Relaxed point defects in Ca2Sc2O5 (Cmcm)

Each is one defect in a periodic cell, named by the atoms that it adds and removes. Nearby atoms may have rearranged, and its site needn't be the most stable one. Unless it was free, the lattice is the bulk crystal's, which may come from another functional.

One interstitial H atom (Ca20HO50Sc20, charge +1), loosely relaxed in HSE06:
91
Lattice="-7.8016 -5.3681 0 7.8016 -5.3681 0 0 0 13.2989" pbc="T T T"
Ca -4.676 -5.37 0.001
Ca 4.677 -5.37 0.001
O -1.552 -9.111 0.623
O 1.553 -9.111 0.624
O -3.117 -3.739 0.649
O 0 -3.732 0.641
O 3.117 -3.739 0.649
Sc -3.119 -7.909 1.52
Sc 0 -7.915 1.518
Sc 3.119 -7.909 1.52
Sc -1.56 -2.539 1.521
Sc 1.56 -2.539 1.521
O -4.68 -6.55 1.914
O -1.56 -6.548 1.913
O 1.56 -6.548 1.913
O 4.68 -6.55 1.914
O 0 -1.162 1.888
O 0 -8.891 3.327
Ca -6.247 -5.224 3.305
Ca -3.121 -5.218 3.312
Ca 0 -5.225 3.313
Ca 3.12 -5.218 3.312
Ca 6.247 -5.224 3.305
O -4.688 -3.527 3.322
O -1.556 -3.513 3.32
O 1.556 -3.513 3.32
O 4.688 -3.527 3.322
O -4.678 -6.54 4.725
O -1.561 -6.545 4.726
O 1.561 -6.545 4.726
O 4.678 -6.54 4.725
O 0 -1.148 4.75
Sc -3.124 -7.902 5.104
Sc 0 -7.903 5.125
Sc 3.124 -7.902 5.105
Sc -1.56 -2.529 5.111
Sc 1.561 -2.529 5.111
O -1.549 -9.092 6.044
O 1.549 -9.092 6.044
O -3.118 -3.725 5.991
O 0 -3.721 5.99
O 3.118 -3.724 5.991
Ca -4.679 -5.357 6.642
Ca 4.68 -5.357 6.643
Ca -1.554 -5.347 6.627
Ca 1.555 -5.346 6.627
Ca 0 -10.731 6.678
O -3.127 -6.965 7.313
O 0 -6.989 7.315
O 3.128 -6.965 7.313
O -1.558 -1.594 7.342
O 1.558 -1.594 7.342
Sc -1.637 -8.128 8.142
Sc 1.637 -8.128 8.142
Sc -3.105 -2.835 8.163
Sc 0 -2.826 8.171
Sc 3.105 -2.835 8.163
O -4.686 -4.183 8.562
O -1.559 -4.191 8.559
O 1.56 -4.191 8.559
O 4.686 -4.183 8.562
O 0 -9.524 8.735
H 0 -9.323 9.756
O -4.636 -7.249 9.971
O -1.558 -7.214 9.962
O 1.559 -7.214 9.962
O 4.637 -7.249 9.971
Ca -6.158 -5.626 10.012
Ca 6.159 -5.626 10.013
Ca -3.101 -5.503 9.969
Ca 0.001 -5.516 9.964
Ca 3.102 -5.503 9.969
O 0.001 -1.851 9.97
O 0 -9.539 11.229
O -4.684 -4.205 11.377
O -1.561 -4.199 11.372
O 1.562 -4.199 11.373
O 4.684 -4.205 11.377
Sc -1.592 -8.173 11.771
Sc 1.592 -8.173 11.771
Sc -3.121 -2.845 11.781
Sc 0 -2.839 11.77
Sc 3.121 -2.845 11.781
O -3.118 -6.993 12.632
O 0 -7.002 12.62
O 3.118 -6.993 12.632
O -1.563 -1.603 12.587
O 1.564 -1.603 12.587
Ca 0 -10.729 13.249
Ca -1.555 -5.368 13.297
Ca 1.556 -5.368 13.297

One interstitial H atom (Ca20HO50Sc20, charge -1), relaxed in HSE06:
91
Lattice="-7.8016 -5.3681 0 7.8016 -5.3681 0 0 0 13.2989" pbc="T T T"
Ca 1.556 -5.331 0.039
O -1.56 -9.107 0.621
O -3.13 -3.74 0.622
O 1.555 -9.137 0.66
O -0.016 -3.725 0.661
O 3.128 -3.725 0.662
Sc -3.124 -7.914 1.518
Sc -0.006 -7.923 1.502
Sc 3.118 -7.923 1.501
Sc -1.565 -2.546 1.518
Sc 1.556 -2.519 1.706
O -1.544 -6.555 1.906
O 1.556 -6.592 1.904
O 4.656 -6.555 1.905
O -4.576 -6.507 1.87
O -0.114 -1.139 1.87
O -0.035 -8.869 3.323
Ca -0.034 -5.312 3.322
Ca 3.147 -5.312 3.322
Ca -3.129 -5.239 3.322
Ca 6.242 -5.24 3.323
Ca -6.246 -5.131 3.318
O 1.556 -3.802 3.321
O -4.655 -3.5 3.323
O -1.557 -3.532 3.323
O 4.669 -3.532 3.323
H 1.556 -1.704 3.32
O -1.544 -6.554 4.74
O 1.556 -6.59 4.742
O 4.656 -6.555 4.74
O -4.577 -6.507 4.774
O -0.113 -1.139 4.774
Sc 1.556 -2.519 4.933
Sc -3.124 -7.913 5.127
Sc -0.006 -7.921 5.143
Sc 3.118 -7.921 5.144
Sc -1.565 -2.546 5.127
O -1.56 -9.106 6.024
O 1.556 -9.132 5.99
O -3.13 -3.738 6.024
O -0.015 -3.723 5.983
O 3.127 -3.723 5.983
Ca -1.565 -5.363 6.649
Ca 4.677 -5.364 6.649
Ca 1.556 -5.328 6.606
Ca -4.687 -5.374 6.674
Ca -0.003 -0.007 6.674
O -3.115 -6.976 7.348
O 0.002 -6.981 7.31
O 3.11 -6.981 7.31
O -1.574 -1.609 7.349
O 1.556 -1.584 7.376
Sc -1.565 -8.191 8.178
Sc 1.556 -8.178 8.18
Sc -3.125 -2.824 8.178
Sc 0.002 -2.817 8.16
Sc 3.109 -2.817 8.16
O -0.001 -9.545 8.579
O -4.689 -4.177 8.579
O -1.565 -4.19 8.569
O 1.557 -4.193 8.557
O 4.677 -4.19 8.569
O -4.678 -7.221 9.973
O -1.551 -7.203 9.972
O 1.557 -7.193 9.972
O 4.664 -7.202 9.972
Ca -6.245 -5.53 9.968
Ca -3.123 -5.525 9.972
Ca -0.003 -5.496 9.971
Ca 3.116 -5.495 9.971
Ca 6.235 -5.525 9.971
O -0.011 -1.853 9.973
O 0 -9.546 11.364
O -4.69 -4.178 11.364
O -1.565 -4.191 11.375
O 1.556 -4.195 11.386
O 4.677 -4.191 11.375
Sc -1.565 -8.192 11.766
Sc 1.556 -8.179 11.76
Sc -3.125 -2.825 11.766
Sc 0.002 -2.82 11.786
Sc 3.11 -2.82 11.785
O -3.115 -6.978 12.596
O 0.003 -6.983 12.634
O 3.11 -6.984 12.634
O -1.575 -1.611 12.597
O 1.556 -1.59 12.579
Ca -4.687 -5.376 13.268
Ca -1.566 -5.365 13.295
Ca 4.678 -5.365 13.295
Ca -0.003 -0.008 13.269

One interstitial H atom (Ca20HO50Sc20, atomic moments summing to 0.6 μB), loosely relaxed in HSE06:
91
Lattice="-7.8016 -5.3681 0 7.8016 -5.3681 0 0 0 13.2989" pbc="T T T"
Ca -4.673 -5.372 0.001
O -1.552 -9.115 0.629
O 1.553 -9.116 0.627
O -3.115 -3.741 0.649
O 0.001 -3.733 0.643
O 3.117 -3.739 0.65
Sc -3.118 -7.909 1.526
Sc 0.001 -7.919 1.527
Sc 3.121 -7.91 1.525
Sc -1.559 -2.539 1.525
Sc 1.558 -2.539 1.527
O -4.679 -6.554 1.911
O -1.558 -6.555 1.911
O 1.559 -6.554 1.911
O 4.681 -6.55 1.909
O 0 -1.162 1.886
O -0.001 -8.891 3.329
Ca -6.245 -5.229 3.323
Ca -3.12 -5.222 3.332
Ca 0 -5.228 3.335
Ca 3.119 -5.224 3.333
Ca 6.245 -5.231 3.32
O -4.688 -3.525 3.319
O -1.556 -3.51 3.319
O 1.557 -3.51 3.32
O 4.687 -3.526 3.319
O -4.681 -6.526 4.722
O -1.561 -6.533 4.722
O 1.561 -6.533 4.723
O 4.681 -6.528 4.716
O -0.001 -1.131 4.745
Sc -3.127 -7.904 5.119
Sc 0.002 -7.903 5.145
Sc 3.127 -7.903 5.119
Sc -1.56 -2.532 5.127
Sc 1.557 -2.529 5.128
O -3.117 -3.728 5.993
O -0.001 -3.723 5.993
O 3.116 -3.724 6.001
O -1.552 -9.091 6.054
O 1.554 -9.095 6.05
Ca -4.68 -5.357 6.641
Ca 4.681 -5.363 6.636
Ca -1.552 -5.347 6.63
Ca 1.552 -5.349 6.628
Ca -0.001 -10.733 6.672
O -3.132 -6.971 7.293
O 0 -6.992 7.303
O 3.131 -6.964 7.297
O -1.555 -1.589 7.336
O 1.557 -1.592 7.33
Sc -1.638 -8.131 8.123
Sc 1.642 -8.131 8.126
Sc -3.105 -2.833 8.15
Sc 3.105 -2.833 8.149
Sc 0.003 -2.825 8.155
O -4.68 -4.204 8.565
O -1.558 -4.206 8.564
O 1.551 -4.209 8.563
O 4.682 -4.204 8.561
O 0.001 -9.537 8.726
H 0.004 -9.331 9.736
Ca -3.098 -5.49 9.947
Ca 0.001 -5.508 9.944
Ca 3.099 -5.492 9.942
O -4.636 -7.248 9.972
O -1.555 -7.224 9.96
O 1.556 -7.221 9.96
O 4.639 -7.246 9.973
Ca -6.155 -5.615 9.993
Ca 6.159 -5.616 9.987
O 0.002 -1.849 9.972
O 0.002 -9.539 11.245
O -4.685 -4.203 11.38
O -1.561 -4.197 11.375
O 1.564 -4.196 11.373
O 4.686 -4.201 11.375
Sc -1.586 -8.179 11.764
Sc 1.589 -8.174 11.764
Sc -3.122 -2.843 11.773
Sc 0.002 -2.839 11.764
Sc 3.121 -2.845 11.773
O -3.115 -6.996 12.629
O 0 -7.005 12.622
O 3.117 -6.998 12.635
O -1.563 -1.608 12.595
O 1.565 -1.604 12.587
Ca 0 -10.732 13.249
Ca -1.553 -5.37 13.297
Ca 1.554 -5.369 13.295
Ca 4.675 -5.371 13.295
